Relaxed structures: amorphous SiO2/HfO2 with an oxide layer of 50% Po and 50% Y

Each slab has the added oxide between SiO2 below and HfO2 above. Learned potentials melted, quenched and relaxed it. DFT then relaxed only its middle, for up to 12 steps.

A slab (Hf24O110Po4Si24Y4), relaxed in r2SCAN:
166
Lattice="10.5 0 0 0 10.5 0 0 0 29" pbc="T T F"
O 0.204 5.249 5.021
O 2.096 7.242 5.154
O 9.776 2.42 5.275
O 7.091 1.838 5.421
O 10 7.893 5.376
O 7.37 8.236 5.359
O 4.869 7.239 5.49
O 8.949 10.359 5.485
Si 0.604 6.722 5.641
Si 8.625 1.405 5.907
Si 10.411 3.842 5.858
O 4.255 3.054 6.026
Si 3.409 7.758 5.999
Si 8.78 8.806 5.957
O 3.461 9.398 6.023
Si 6.324 7.329 6.212
Si 5.748 2.313 6.309
O 1.421 3.504 6.44
O 7.015 5.874 6.401
O 5.224 0.851 6.83
O 9.135 4.276 6.77
Si 2.862 2.906 6.947
O 2.651 1.291 7.017
Si 3.783 0.12 7.054
O 6.499 3.457 7.181
Si 7.624 4.631 7.225
O 0.657 6.54 7.259
O 3.221 7.095 7.477
O 8.755 1.414 7.55
O 8.639 8.682 7.606
O 6.136 8.044 7.675
Si 1.826 6.92 8.3
O 3.176 3.6 8.406
O 3.758 9.966 8.515
Si 7.291 8.768 8.565
O 7.843 4.937 8.788
O 7.026 10.352 8.813
O 1.516 8.394 8.871
Si 8.344 0.946 8.998
O 0.159 3.852 9.372
O 1.963 5.747 9.409
Si 1.858 4.118 9.497
Si 2.597 9.411 9.531
O 9.507 0.066 9.665
O 8.27 2.455 9.695
Si 8.954 3.997 9.724
O 7.508 8.03 9.958
O 1.664 0.05 10.213
O 3.386 8.509 10.599
Si 0.136 10.454 10.829
O 2.401 3.531 10.918
O 8.855 4.701 11.179
Si 7.201 8.166 11.535
O 10.364 9.02 11.544
O 10.434 1.283 11.715
O 5.632 7.819 11.776
O 4.937 2.994 11.859
Po 6.278 1.305 11.992
Si 4.141 8.329 12.001
Si 3.366 3.145 12.193
O 7.407 9.643 12.164
O 8.002 2.286 12.266
O 8.072 7.03 12.283
Si 8.752 5.565 12.576
O 4.049 9.808 12.708
O 3.377 7.126 12.78
O 2.886 1.744 12.897
Si 9.447 1.811 12.886
O 10.252 5.836 13.146
Po 0.615 8.094 13.24
O 3.082 4.414 13.271
O 1.519 10.006 13.532
Si 2.947 0.232 13.558
O 10.162 2.966 13.739
O 7.83 4.825 13.697
O 6.136 1.143 13.904
Si 3.478 5.939 13.921
O 9.181 0.678 13.982
O 9.672 8.37 14.468
Y 7.827 9.572 14.489
Y 0.943 4.441 14.594
O 4.89 6.013 14.665
O 2.221 6.217 14.887
O 3.382 0.282 15.111
Po 6.785 4.513 15.43
O 5.828 9.311 15.391
Y 9.799 1.67 15.895
Po 5.049 1.05 16.029
O 1.095 3.036 16.193
O 8.078 3.124 16.21
O 7.283 6.311 16.222
Y 5.298 7.573 16.286
O 3.938 2.73 16.377
O 8.408 10.353 16.386
O 4.321 0.314 17.779
Hf 2.487 3.152 17.78
O 3.773 4.918 17.942
O 3.855 8.06 17.915
O 9.4 1.579 18.014
O 1.671 1.115 18.113
O 6.721 1.237 18.149
O 6.487 4.583 18.054
O 9.034 4.729 18.14
O 1.285 4.9 18.068
O 9.017 8.094 18.07
O 6.516 8.189 18.065
O 1.354 8.213 18.171
Hf 7.925 9.881 18.247
Hf 7.897 6.41 18.424
Hf 7.929 2.989 18.494
Hf 2.563 6.459 18.543
Hf 2.607 9.841 18.506
O 4.063 2.754 19.3
Hf 5.1 4.581 19.527
Hf 5.264 1.116 19.596
Hf 0.131 1.311 19.603
Hf 10.45 4.702 19.637
Hf 10.393 8.218 19.611
O 9.365 10.049 19.643
Hf 5.209 8.171 19.669
O 1.352 3.017 19.932
O 4.044 6.438 19.934
O 9.317 6.463 19.924
O 9.291 2.985 20.015
O 6.581 6.429 20.01
O 3.99 9.856 19.973
O 6.576 9.89 20.027
O 6.514 2.935 20.084
O 1.319 6.465 20.12
O 1.319 9.964 20.095
O 0.181 1.194 21.735
O 5.43 1.193 21.737
O 0.181 4.693 21.733
O 5.43 4.694 21.738
O 0.18 8.199 21.735
O 5.431 8.193 21.734
O 2.709 1.198 21.93
O 7.959 1.191 21.935
O 2.709 4.697 21.932
O 7.957 4.69 21.932
O 2.708 8.199 21.927
O 7.958 8.195 21.933
Hf 1.595 2.947 22.218
Hf 6.843 2.941 22.221
Hf 1.594 6.448 22.215
Hf 6.844 6.442 22.22
Hf 1.591 9.948 22.216
Hf 6.844 9.943 22.221
Hf 4.178 1.194 23.321
Hf 9.431 1.192 23.323
Hf 4.18 4.695 23.323
Hf 9.431 4.692 23.319
Hf 4.178 8.196 23.318
Hf 9.431 8.195 23.321
O 0.226 2.946 23.691
O 3.033 2.947 23.747
O 5.475 2.943 23.695
O 8.284 2.943 23.748
O 0.227 6.447 23.688
O 3.034 6.448 23.742
O 5.477 6.447 23.694
O 8.286 6.442 23.744
O 0.222 9.948 23.691
O 3.027 9.947 23.746
O 5.469 9.943 23.689
O 8.279 9.944 23.754

A slab (Hf24O110Po4Si24Y4), relaxed in r2SCAN:
166
Lattice="10.5 0 0 0 10.5 0 0 0 29" pbc="T T F"
O 5.003 0.852 5.043
O 7.592 0.254 5.053
O 8.409 8.034 5.058
O 2.281 0.068 5.33
O 10.147 10.115 5.279
O 7.334 5.437 5.43
O 4.732 4.597 5.493
O 6.743 2.852 5.599
Si 8.635 9.6 5.58
Si 6.46 1.243 5.713
Si 3.574 0.929 5.842
O 3.147 2.494 5.796
O 2.041 4.934 5.767
O 9.927 5.965 5.863
Si 8.407 6.592 5.889
Si 6.264 4.363 6.048
Si 3.355 4.049 6.181
Si 0.918 10.482 6.228
Si 0.693 5.272 6.634
O 0.814 1.424 6.95
O 8.428 9.501 7.19
O 3.861 0.274 7.317
O 6.341 0.931 7.306
O 0.218 3.897 7.299
O 7.872 6.981 7.381
O 0.94 9.397 7.431
O 5.873 8.886 7.497
O 6.105 4.55 7.68
O 3.555 4.084 7.807
O 1.153 6.205 7.862
Si 7.405 8.448 7.885
Si 0.314 2.493 8.04
Si 5.293 10.36 7.958
O 9.287 2.164 8.433
Si 4.897 4.13 8.721
Si 0.476 9.313 9.005
O 10.243 7.891 9.19
O 1.29 2.56 9.337
Si 0.561 6.516 9.312
O 5.35 2.791 9.513
O 7.513 8.622 9.466
O 5.057 10.334 9.549
O 9.898 10.416 9.498
Si 9.112 1.303 9.806
O 4.564 5.272 9.782
O 10.085 5.394 9.935
O 1.78 9.261 10.008
O 7.575 1.455 10.222
O 1.787 6.653 10.372
O 4.049 7.793 10.494
Si 6.257 2.267 10.753
Si 0.984 2.481 10.924
Si 4.83 6.388 10.905
O 6.408 6.686 10.901
Si 2.49 8.09 10.915
Si 7.223 8.088 10.959
O 9.969 1.914 11.073
Si 5.093 10.218 11.168
Si 10.143 5.027 11.511
O 0.969 3.973 11.635
O 5.513 1.191 11.661
O 2.026 1.56 11.66
O 6.2 9.16 11.675
O 6.474 3.477 11.801
O 8.807 4.268 11.829
O 8.546 7.836 11.759
O 3.676 10.085 11.976
O 4.311 5.863 12.333
O 2.244 7.912 12.483
O 0.022 6.1 12.623
Si 2.806 0.72 12.82
Si 7.638 3.865 12.839
Y 2.233 5.776 12.827
O 9.191 10.102 13.419
Y 9.382 7.87 13.647
O 3.648 1.787 13.666
O 1.714 0.025 13.812
O 8.181 2.674 13.825
O 7.241 5.104 13.835
Po 9.717 1.213 14.305
O 7.265 8.322 14.591
Po 5.858 6.9 14.704
O 2.242 4.846 14.874
O 0.827 7.739 14.852
O 9.431 6.189 15.315
Y 3.585 2.743 15.503
Po 2.064 9.144 15.599
O 8.538 0.79 15.879
Po 8.213 4.687 15.903
Hf 0.966 5.867 15.985
O 5.033 8.224 16.128
Y 6.697 9.925 16.155
O 4.808 0.733 16.273
O 10.261 3.963 16.271
O 6.71 6.168 16.324
O 0.509 10.324 16.294
O 5.132 3.81 16.395
O 2.399 7.324 16.775
Hf 9.718 0.532 17.781
O 8.253 9.535 17.767
O 3.215 2.433 17.858
O 1.142 5.271 17.876
O 8.66 5.373 17.917
O 8.592 2.372 18.039
Hf 4.377 7.704 18.046
O 3.056 9.417 18.01
Hf 4.312 0.589 18.171
Hf 4.736 3.907 18.301
O 3.891 5.749 18.259
O 0.579 2.079 18.357
Hf 10.131 3.905 18.392
O 5.685 9.637 18.448
O 5.628 1.941 18.915
O 6.247 7.288 19.02
O 0.277 10.121 19.174
O 6.35 4.309 19.369
Hf 7.599 5.893 19.542
Hf 7.407 9.126 19.51
Hf 2.078 2.424 19.643
Hf 7.42 2.434 19.627
Hf 2.148 5.816 19.558
O 0.947 7.364 19.663
Hf 1.822 9.095 19.671
O 8.227 0.535 20.008
O 3.13 0.618 20.02
O 0.935 4.091 19.982
O 3.481 7.622 20.002
O 3.461 3.937 20.055
O 8.75 4.035 20.113
O 8.587 7.595 20.111
O 2.195 2.299 21.72
O 7.443 2.303 21.731
O 2.192 5.803 21.724
O 7.439 5.805 21.736
O 2.19 9.294 21.72
O 7.437 9.298 21.733
O 4.723 2.298 21.921
O 9.97 2.3 21.925
O 4.722 5.799 21.918
O 9.968 5.8 21.924
O 4.719 9.296 21.926
O 9.966 9.296 21.929
Hf 3.61 0.547 22.203
Hf 8.858 0.548 22.214
Hf 3.608 4.048 22.202
Hf 8.856 4.049 22.217
Hf 3.605 7.547 22.205
Hf 8.852 7.548 22.219
Hf 0.948 2.296 23.308
Hf 6.193 2.297 23.314
Hf 0.943 5.797 23.31
Hf 6.187 5.798 23.318
Hf 0.946 9.294 23.309
Hf 6.191 9.296 23.318
O 2.241 0.545 23.674
O 5.046 0.549 23.737
O 7.488 0.55 23.686
O 10.301 0.548 23.737
O 2.241 4.044 23.677
O 7.487 4.045 23.692
O 5.045 4.05 23.734
O 10.3 4.05 23.739
O 2.241 7.55 23.684
O 5.044 7.544 23.737
O 10.299 7.545 23.741
O 7.488 7.552 23.697

A slab (Hf24O110Po4Si24Y4), relaxed in r2SCAN:
166
Lattice="10.5 0 0 0 10.5 0 0 0 29" pbc="T T F"
O 1.678 7.81 5.041
O 2.26 10.498 5.274
O 1.025 2.388 5.483
O 1.518 5.007 5.539
O 9.948 6.637 5.506
O 4.038 8.484 5.693
O 7.526 5.428 5.812
Si 1.042 6.544 5.822
Si 2.509 8.99 5.799
Si 2.102 1.363 6.149
O 3.497 2.172 6.139
O 5.747 3.474 6.213
O 9.637 4.157 6.232
O 5.216 6.1 6.173
O 5.687 0.768 6.299
Si 0.705 3.779 6.258
Si 9.001 5.64 6.36
Si 6.244 4.941 6.659
Si 4.938 7.596 6.701
Si 4.978 2.168 6.753
O 6.199 8.6 6.973
O 1.365 6.654 7.421
O 2.074 9.091 7.351
Si 6.011 10.142 7.44
O 1.629 1.094 7.697
O 0.963 3.523 7.861
O 8.922 6.267 7.852
O 7.383 0.137 8.108
O 4.189 7.248 8.069
O 9.574 1.588 8.157
O 6.573 4.87 8.266
Si 1.471 7.997 8.347
O 4.911 2.234 8.396
Si 0.591 2.062 8.501
O 4.709 10.22 8.466
O 10.448 8.305 8.774
Si 8.236 1.189 8.976
O 7.603 2.635 9.19
Si 9.373 7.144 9.159
Si 4.722 1.008 9.464
Si 6.88 3.996 9.58
Si 3.844 7.415 9.661
O 2.258 7.723 9.7
O 8.183 7.94 9.996
O 0.893 2.052 10.085
O 8.821 0.494 10.314
O 10.025 6.121 10.285
O 3.346 1.06 10.353
O 2.942 3.62 10.41
O 4.116 5.989 10.382
O 5.916 0.699 10.509
O 7.769 4.97 10.488
O 5.691 3.513 10.57
O 4.5 8.566 10.553
Si 2.292 2.207 10.908
Si 3.365 4.89 11.289
Si 9 5.493 11.381
Si 7.987 8.174 11.608
Si 9.407 0.332 11.788
Po 4.967 9.895 12.037
O 0.484 0.207 12.089
O 2.067 5.428 12.069
O 6.492 8.512 12.143
Si 5.611 3.307 12.166
O 9.506 4.229 12.281
O 8.433 6.743 12.3
O 8.857 9.381 12.298
O 2.172 2.237 12.514
O 4.446 4.471 12.5
O 8.852 1.624 12.677
O 5.056 2.008 12.886
O 7.041 3.673 12.855
Si 8.564 3.171 13.114
Si 1.89 5.737 13.669
O 4.543 8.961 13.906
Po 1.034 1.005 13.985
O 0.416 6.288 13.96
O 3.076 6.843 13.983
Po 5.102 6.755 14.173
O 2.922 0.751 14.624
Y 3.853 2.871 14.597
O 2.115 4.41 14.6
O 8.771 3.324 14.718
O 0.86 9.627 14.788
O 5.281 4.86 15.031
Y 10.226 7.804 15.308
Y 3.067 9.069 15.6
Po 0.128 4.229 15.879
O 5.304 2.24 16.013
Y 7.082 4.281 16.017
O 4.892 7.443 16.012
O 8.623 6.232 16.104
O 1.628 7.455 16.132
O 1.119 2.442 16.172
O 9.464 3.444 17.482
O 3.268 0.377 17.622
O 0.409 5.419 17.63
O 10.09 8.135 17.658
O 3.297 2.935 17.833
O 6.889 3.026 17.831
O 6.632 5.619 17.803
O 6.768 8.204 17.805
O 3.353 8.314 17.803
O 6.867 0.517 17.903
O 10.239 0.646 17.923
Hf 5.076 1.827 17.926
O 3.326 5.757 17.947
Hf 1.677 1.664 18.008
Hf 8.355 7.033 18.015
Hf 1.666 7.035 18.078
Hf 5.011 7.043 18.12
Hf 8.487 1.752 18.32
O 1.343 3.17 19.335
Hf 3.247 4.335 19.344
Hf 10.228 9.578 19.318
Hf 6.737 4.344 19.43
Hf 10.24 4.381 19.353
Hf 6.757 9.6 19.364
Hf 3.313 9.666 19.361
O 5.048 3.225 19.524
O 1.476 8.514 19.481
O 8.59 5.753 19.63
O 5.033 8.452 19.622
O 8.515 8.488 19.588
O 4.977 0.492 19.733
O 1.629 0.508 19.767
O 8.549 3.161 19.789
O 5.068 5.74 19.832
O 8.535 0.463 19.872
O 1.494 5.713 19.85
O 3.281 4.599 21.482
O 6.783 4.599 21.484
O 10.284 4.6 21.486
O 3.283 9.849 21.471
O 6.78 9.851 21.472
O 10.283 9.854 21.47
O 3.282 1.875 21.666
O 6.782 1.875 21.669
O 10.282 1.88 21.667
O 3.283 7.123 21.677
O 6.784 7.123 21.675
O 10.283 7.126 21.666
Hf 1.532 0.76 21.953
Hf 5.031 0.759 21.952
Hf 8.532 0.762 21.952
Hf 1.532 6.008 21.966
Hf 5.033 6.009 21.967
Hf 8.533 6.008 21.968
Hf 3.283 3.341 23.062
Hf 6.782 3.341 23.064
Hf 10.283 3.342 23.066
Hf 3.283 8.597 23.058
Hf 6.784 8.598 23.058
Hf 10.283 8.596 23.053
O 1.534 4.634 23.438
O 5.031 4.634 23.437
O 8.531 4.634 23.44
O 1.531 9.887 23.424
O 5.03 9.888 23.425
O 8.529 9.887 23.421
O 1.532 2.192 23.484
O 5.031 2.192 23.482
O 8.532 2.192 23.486
O 1.528 7.447 23.488
O 5.033 7.447 23.491
O 8.536 7.448 23.488

A slab (Hf24O110Po4Si24Y4), relaxed in r2SCAN:
166
Lattice="10.5 0 0 0 10.5 0 0 0 30" pbc="T T F"
O 0.426 2.668 5.427
O 3.056 2.138 5.55
O 5.72 2.302 5.492
O 8.345 2.953 5.58
O 6.562 4.777 6.058
Si 6.883 3.196 6.188
Si 4.426 1.811 6.34
Si 9.728 3.36 6.288
Si 1.737 2.535 6.383
O 10.031 4.957 6.413
O 4.343 6.039 6.382
O 3.531 8.483 6.461
O 1.696 6.511 6.561
O 4.562 0.267 6.717
Si 3.181 6.99 6.963
Si 5.746 5.693 7.107
O 1.871 3.975 7.152
Si 0.891 5.282 7.253
O 1.403 1.349 7.459
O 6.633 6.939 7.595
Si 4.098 9.515 7.583
O 4.299 2.592 7.764
O 6.863 2.815 7.782
O 9.836 2.84 7.842
O 9.449 0.381 8.317
Si 0.095 1.511 8.415
O 5.412 4.876 8.468
O 5.341 8.984 8.473
Si 5.512 3.273 8.583
O 3.284 7.019 8.597
O 7.892 8.933 8.645
O 2.936 9.624 8.735
O 0.522 5.616 8.791
Si 6.588 8.017 8.799
O 10.358 8.307 8.865
Si 9.291 9.505 9.168
Si 0.094 6.924 9.701
O 0.464 1.8 9.942
O 5.634 2.691 10.028
Si 2.958 6.884 10.202
O 6.693 7.264 10.252
Si 3.272 9.678 10.338
O 9.276 6.727 10.64
O 1.405 7.162 10.604
O 4.446 0.326 10.681
O 3.205 5.379 10.836
O 3.794 8.159 10.788
O 9.335 9.873 10.773
Si 4.801 1.84 11.092
O 1.979 10.041 11.136
Si 10.484 2.543 11.299
O 8.805 2.639 11.29
O 0.946 3.92 11.262
O 3.491 2.776 11.424
Si 7.859 7.053 11.387
Si 2.516 4.123 11.64
O 5.99 1.885 12.244
O 7.874 8.421 12.297
Si 8.831 9.743 12.322
Si 7.676 2.142 12.384
O 7.598 5.849 12.43
O 0.399 1.761 12.603
O 8.028 0.595 12.767
Y 1.533 0.054 13.097
O 5.404 4.731 13.135
O 2.607 4.238 13.288
O 7.659 3.361 13.466
O 9.974 9.521 13.471
O 3.556 1.038 13.608
Si 6.983 4.868 13.567
O 3.233 8.875 13.844
Po 4.297 3.28 14.035
O 1.725 6.666 14.23
Po 4.892 10.343 14.453
Si 2.737 7.767 14.886
O 7.025 5.335 15.095
O 1.046 0.336 15.295
O 5.751 1.62 15.298
Po 0.669 5.279 15.32
O 3.918 7.104 15.834
Po 9.875 9.728 15.824
O 8.164 0.2 15.919
O 4.058 4.129 15.895
O 9.748 6.455 15.926
O 1.822 8.421 16.131
O 3.953 10.231 16.163
O 8.633 2.779 16.466
O 1.171 3.137 16.705
Hf 7.038 1.757 16.827
Y 5.733 5.657 16.776
O 1.759 5.627 17.027
Hf 2.226 0.179 17.057
O 7.01 7.71 17.134
Hf 2.929 3.761 17.534
O 0.068 0.446 17.557
Hf 2.794 7.399 17.616
Hf 10.106 2.467 17.746
O 6.138 3.512 17.712
O 3.073 1.694 18.043
Y 8.915 6.621 17.977
O 6.327 10.366 17.985
Si 6.152 8.696 18.091
O 3.94 5.615 18.211
O 4.612 8.202 18.285
O 9.786 4.57 18.483
O 10.357 8.17 18.452
O 2.551 9.409 18.49
O 7.896 1.847 18.943
O 6.93 5.734 18.933
O 3.227 3.646 19.539
Hf 6.76 3.632 19.628
O 2.347 7.105 19.641
O 6.791 8.617 19.61
O 0.347 2.391 19.657
Hf 6.865 0.303 19.966
O 5.664 1.996 20.198
Hf 3.49 5.505 20.246
Y 3.522 1.723 20.314
Hf 10.334 4.093 20.342
Hf 3.447 8.729 20.266
Hf 10.151 8.755 20.28
O 8.829 7.198 20.463
Hf 6.806 6.788 20.638
O 4.776 7.178 20.738
O 4.875 10.147 20.741
O 8.667 10.088 20.73
O 8.372 4.401 20.837
O 5.382 4.733 20.824
O 1.56 4.934 20.905
O 1.597 9.636 20.855
O 3.335 3.256 22.463
O 6.842 3.254 22.467
O 10.333 3.256 22.466
O 3.334 8.509 22.456
O 6.838 8.503 22.458
O 10.332 8.508 22.456
O 6.836 0.531 22.648
O 3.337 0.535 22.652
O 10.332 0.535 22.65
O 3.332 5.781 22.66
O 6.835 5.781 22.659
O 10.331 5.782 22.658
Hf 1.58 4.667 22.949
Hf 1.582 9.92 22.936
Hf 5.085 9.918 22.94
Hf 8.584 9.914 22.936
Hf 5.083 4.669 22.95
Hf 8.583 4.664 22.953
Hf 3.335 2.003 24.045
Hf 6.836 1.996 24.046
Hf 10.332 1.999 24.046
Hf 3.331 7.257 24.043
Hf 6.834 7.254 24.045
Hf 10.331 7.256 24.042
O 1.585 3.294 24.42
O 5.082 3.295 24.42
O 8.584 3.291 24.428
O 1.58 8.548 24.409
O 5.079 8.549 24.415
O 8.583 8.546 24.414
O 8.582 0.848 24.466
O 1.583 0.853 24.465
O 5.088 0.853 24.468
O 1.58 6.107 24.473
O 5.083 6.109 24.472
O 8.581 6.105 24.476

A slab (Hf24O110Po4Si24Y4), relaxed in r2SCAN:
166
Lattice="10.5 0 0 0 10.5 0 0 0 30" pbc="T T F"
O 8.34 2.939 5.491
O 9.342 5.638 5.73
O 2.795 9.296 5.921
O 4.373 0.968 6.079
O 0.444 3.66 6.089
O 0.24 7.899 6.054
Si 9.357 4.074 6.177
O 2.63 5.498 6.195
O 7.881 7.636 6.451
O 5.598 9.187 6.501
O 5.832 3.13 6.619
Si 9.432 7.019 6.598
Si 4.148 9.952 6.626
O 2.979 3.093 6.696
Si 1.805 4.212 6.821
O 5.072 6.774 6.788
Si 1.552 8.604 6.794
Si 4.413 2.364 6.927
Si 7.42 2.819 6.899
Si 6.339 7.835 7.065
Si 3.541 6.37 7.243
O 8.438 3.956 7.575
O 2.469 7.542 7.658
O 0.802 9.751 7.657
O 7.462 1.465 7.832
O 9.897 6.681 8.138
O 3.784 10.035 8.219
O 1.189 4.68 8.277
O 4.423 2.023 8.515
O 3.766 5.393 8.518
O 6.7 7.83 8.643
Si 0.62 0.262 8.896
O 9.77 1.144 8.883
O 1.883 1.278 8.897
Si 3.447 0.871 9.08
Si 0.252 5.694 9.138
Si 8.202 1.289 9.287
O 9.801 4.698 10.025
O 7.606 2.501 10.132
Si 4.231 5.49 10.071
Si 6.78 7.237 10.111
O 7.838 10.456 10.144
O 5.732 6.033 10.23
O 1.031 6.549 10.217
O 8.254 6.666 10.273
O 0.746 9.908 10.297
O 4.119 3.95 10.536
O 3.82 1.164 10.691
O 3.415 6.551 10.98
Si 8.818 5.427 11.092
O 6.708 8.39 11.239
Si 4.197 2.605 11.408
Si 7.835 9.556 11.507
O 7.549 4.514 11.604
Si 1.898 6.607 11.578
Si 7.302 2.897 11.663
O 9.336 8.998 11.805
Si 0.44 9.369 11.827
O 5.717 2.575 12.085
O 1.44 8.055 12.168
O 9.566 5.864 12.437
O 3.176 2.849 12.648
O 1.92 5.345 12.618
O 8.363 2.309 12.69
O 7.285 10.315 12.806
O 0.794 10.391 13.016
Si 2.264 3.981 13.483
Po 9.312 4.08 13.728
O 4.958 9.546 13.823
O 0.847 3.3 13.856
Po 3.014 10.214 14.05
Si 6.44 10.13 14.206
O 7.051 4.481 14.512
Po 6.743 6.591 14.496
O 3.261 4.262 14.738
Y 5.255 2.877 14.846
O 6.392 1.068 14.914
O 4.844 6.557 14.98
O 7.172 8.932 15.046
Po 9.8 1.022 15.084
O 3.512 1.318 15.18
O 9.622 5.475 15.303
O 8.935 2.804 15.474
O 2.338 9.374 15.738
O 1.741 6.22 16.065
O 0.639 1.503 16.441
Hf 3.702 5.587 16.355
Si 0.172 6.004 16.402
O 7.357 6.531 16.369
O 8.973 0.09 16.621
O 5.25 4.15 16.663
O 10.294 7.559 16.783
Y 8.262 4.278 17.026
Y 8.181 8.555 17.025
Y 2.535 0.827 17.273
O 3.676 7.385 17.444
Hf 1.733 8.134 17.417
O 10.425 4.976 17.629
O 1.086 9.825 18.039
O 3.264 4.927 18.241
O 3.951 9.863 18.324
O 8.948 2.477 18.421
Hf 10.039 0.703 18.518
O 3.782 2.28 18.509
O 6.35 2.354 18.511
O 6.478 9.424 18.473
O 8.327 5.773 18.666
Hf 5.098 3.998 18.764
O 9.12 9.368 18.813
O 5.602 6.043 18.879
Hf 4.955 8.031 18.936
Hf 5.185 0.753 19.137
O 1.239 1.615 19.127
O 1.324 6.922 19.109
Hf 10.188 5.656 19.629
Hf 7.848 2.483 20.122
Hf 2.783 5.835 20.054
Hf 2.526 2.55 20.227
Hf 7.777 9.468 20.224
O 6.539 4.091 20.29
O 1.318 4.434 20.252
Hf 7.254 6.01 20.318
O 6.497 7.879 20.444
O 6.691 0.681 20.461
O 9.22 0.775 20.507
O 3.827 7.551 20.504
O 3.929 4.124 20.581
O 9.159 7.247 20.597
O 3.915 0.987 20.655
O 9.111 4.223 20.655
O 2.707 2.416 22.29
O 7.958 2.416 22.28
O 2.708 5.915 22.291
O 7.959 5.915 22.28
O 2.707 9.417 22.291
O 7.958 9.417 22.281
O 5.233 2.411 22.485
O 10.485 2.413 22.48
O 5.233 5.91 22.484
O 10.486 5.913 22.479
O 5.233 9.411 22.485
O 10.484 9.411 22.482
Hf 4.12 0.662 22.777
Hf 9.372 0.662 22.765
Hf 4.12 4.161 22.777
Hf 9.372 4.162 22.765
Hf 4.121 7.661 22.776
Hf 9.372 7.661 22.765
Hf 1.455 2.411 23.873
Hf 6.709 2.41 23.867
Hf 1.454 5.911 23.872
Hf 6.708 5.91 23.866
Hf 1.455 9.41 23.873
Hf 6.709 9.41 23.867
O 2.749 0.665 24.25
O 8.002 0.664 24.237
O 2.749 4.162 24.248
O 8.002 4.163 24.235
O 2.749 7.664 24.247
O 8.001 7.663 24.235
O 0.308 0.661 24.293
O 5.562 0.66 24.298
O 0.308 4.162 24.294
O 5.562 4.161 24.298
O 0.307 7.66 24.295
O 5.561 7.66 24.298
